Relaxed structures: Ca2AuO2Br

In Ca2AuO2Br, every Br atom was replaced by Cl or I. Each began in the structure of Ca2AuO2Br, and the atoms and the lattice relaxed within its symmetry.

Ca2AuO2Br (R-3m), relaxed in r2SCAN (VASP):
{"group": "R-3m", "cell": {"a": 3.81, "c": 28.595}, "sites": [["Au", "3a", 0, 0, 0], ["Br", "3b", 0, 0, 0.5], ["Ca", "6c", 0, 0, 0.2437], ["O", "6c", 0, 0, 0.0705]]}

Ca2AuO2Br (R-3m), relaxed in PBEsol (VASP):
{"group": "R-3m", "cell": {"a": 3.776, "c": 28.347}, "sites": [["Au", "3a", 0, 0, 0], ["Br", "3b", 0, 0, 0.5], ["Ca", "6c", 0, 0, 0.2437], ["O", "6c", 0, 0, 0.0707]]}

Ca2AuO2Cl (R-3m), held on the lattice of Ca2AuO2Br, relaxed in r2SCAN (VASP):
{"group": "R-3m", "cell": {"a": 3.81, "c": 28.595}, "sites": [["Au", "3a", 0, 0, 0], ["Ca", "6c", 0, 0, 0.2415], ["Cl", "3b", 0, 0, 0.5], ["O", "6c", 0, 0, 0.0711]]}

Ca2AuO2Cl (R-3m), held on the lattice of Ca2AuO2Br, relaxed in PBEsol (VASP):
{"group": "R-3m", "cell": {"a": 3.776, "c": 28.348}, "sites": [["Au", "3a", 0, 0, 0], ["Ca", "6c", 0, 0, 0.2416], ["Cl", "3b", 0, 0, 0.5], ["O", "6c", 0, 0, 0.0711]]}
